Relaxed surfaces of Y2In (P63/mmc)

Miller indices refer to the conventional cell with roughly a = 5.3 Å, c = 6.7 Å. A slab's termination, or an adsorbate's site, needn't be the most stable one. Unless it was free, the lattice is the bulk crystal's, which may come from another functional.

A (11-20) slab (8 In and 16 Y atoms, net moment 2.4 μB), relaxed in PBEsol:
24
Lattice="6.6476 0 0 0 9.229 0 0 0 23.2925" pbc="T T F"
Y 4.986 3.199 7.424
Y 1.662 6.03 7.424
In 1.662 2.885 7.741
In 4.986 6.344 7.741
Y 0 0 7.77
Y 3.324 0 7.77
Y 0 4.614 10.096
Y 3.324 4.614 10.096
In 4.986 1.615 10.179
In 1.662 7.614 10.179
Y 1.662 1.436 10.47
Y 4.986 7.793 10.47
Y 4.986 3.178 12.823
Y 1.662 6.051 12.823
In 1.662 2.999 13.113
In 4.986 6.23 13.113
Y 0 0 13.196
Y 3.324 0 13.196
Y 0 4.614 15.522
Y 3.324 4.614 15.522
In 4.986 1.729 15.552
In 1.662 7.5 15.552
Y 1.662 1.416 15.868
Y 4.986 7.813 15.868

A (10-10) slab (12 In and 24 Y atoms), relaxed in PBEsol:
36
Lattice="6.6476 0 0 0 10.6567 0 0 0 29.1434" pbc="T T F"
Y 3.337 0.013 8.024
Y 6.635 0.013 8.024
Y 1.662 2.785 9.105
Y 1.662 7.9 9.119
In 4.986 2.455 9.169
In 4.986 8.23 9.196
Y 4.986 5.345 10.252
In 1.662 0.01 10.797
In 1.662 5.348 10.853
Y 4.986 0.014 11.005
Y 0.01 2.78 12.105
Y 3.314 2.78 12.105
Y 0.031 7.906 12.16
Y 3.293 7.906 12.16
In 4.986 5.333 13.52
Y 1.662 0.115 13.858
Y 1.662 5.251 13.952
In 4.986 10.63 13.99
Y 4.986 2.741 15.191
In 1.662 8.019 15.153
Y 4.986 7.877 15.285
In 1.662 2.659 15.624
Y 3.355 0.087 16.984
Y 6.617 0.087 16.984
Y 3.334 5.213 17.038
Y 6.638 5.213 17.038
Y 1.662 7.979 18.138
In 4.986 2.645 18.291
In 4.986 7.982 18.346
Y 1.662 2.647 18.892
In 1.662 10.419 19.948
Y 4.986 0.092 20.025
Y 4.986 5.207 20.039
In 1.662 5.537 19.975
Y 0.013 7.979 21.119
Y 3.311 7.979 21.119

A (10-12) slab (8 In and 16 Y atoms), relaxed in PBEsol with the first 12 atoms held:
24
Lattice="5.3283 0 0 0 11.3739 0 0 0 24.29" pbc="T T F"
Y 2.664 3.609 10.347
In 0 9.295 10.347
Y 2.664 0.141 10.797
Y 0 5.828 10.797
In 0 2.36 11.246
Y 2.664 8.047 11.246
In 2.664 5.551 13.044
Y 0 11.238 13.044
Y 2.664 2.084 13.494
Y 0 7.771 13.494
Y 0 4.303 13.943
In 2.664 9.99 13.943
Y 0 7.453 7.742
In 2.664 1.677 7.794
Y 0 3.745 8.066
Y 2.664 9.524 8.109
Y 0 0.392 8.511
In 2.664 6.12 8.528
In 0 1.792 15.762
Y 2.664 7.52 15.779
Y 2.664 4.167 16.224
Y 0 9.762 16.181
Y 2.664 0.459 16.548
In 0 6.234 16.496

A (21-30) slab (12 In and 24 Y atoms, net moment 1.7 μB), relaxed in PBEsol:
36
Lattice="6.6476 0 0 0 14.0975 0 0 0 25.1833" pbc="T T F"
Y 4.986 13.053 7.77
In 1.662 12.943 7.959
Y 0.005 10.106 8.418
Y 3.318 10.106 8.418
Y 1.662 6.889 8.511
In 4.986 7.253 8.819
Y 4.986 4.096 9.028
In 1.662 3.873 9.388
Y 0.023 0.999 9.91
Y 3.301 0.999 9.91
In 4.986 12.105 10.7
Y 1.662 12.03 10.865
In 1.662 8.935 10.981
Y 4.986 9.131 11.304
Y 0.029 6.005 11.413
Y 3.295 6.005 11.413
In 4.986 3.054 12.011
Y 1.662 2.895 12.293
Y 4.986 0.125 12.89
In 1.662 14.064 13.172
Y 3.353 11.114 13.771
Y 6.619 11.114 13.771
Y 1.662 7.987 13.879
In 4.986 8.183 14.202
Y 4.986 5.088 14.318
In 1.662 5.013 14.484
Y 3.346 2.022 15.273
Y 6.625 2.022 15.273
In 4.986 13.246 15.795
Y 1.662 13.022 16.155
In 1.662 9.865 16.364
Y 4.986 10.23 16.672
Y 3.329 7.012 16.766
Y 6.642 7.012 16.766
In 4.986 4.175 17.224
Y 1.662 4.065 17.414
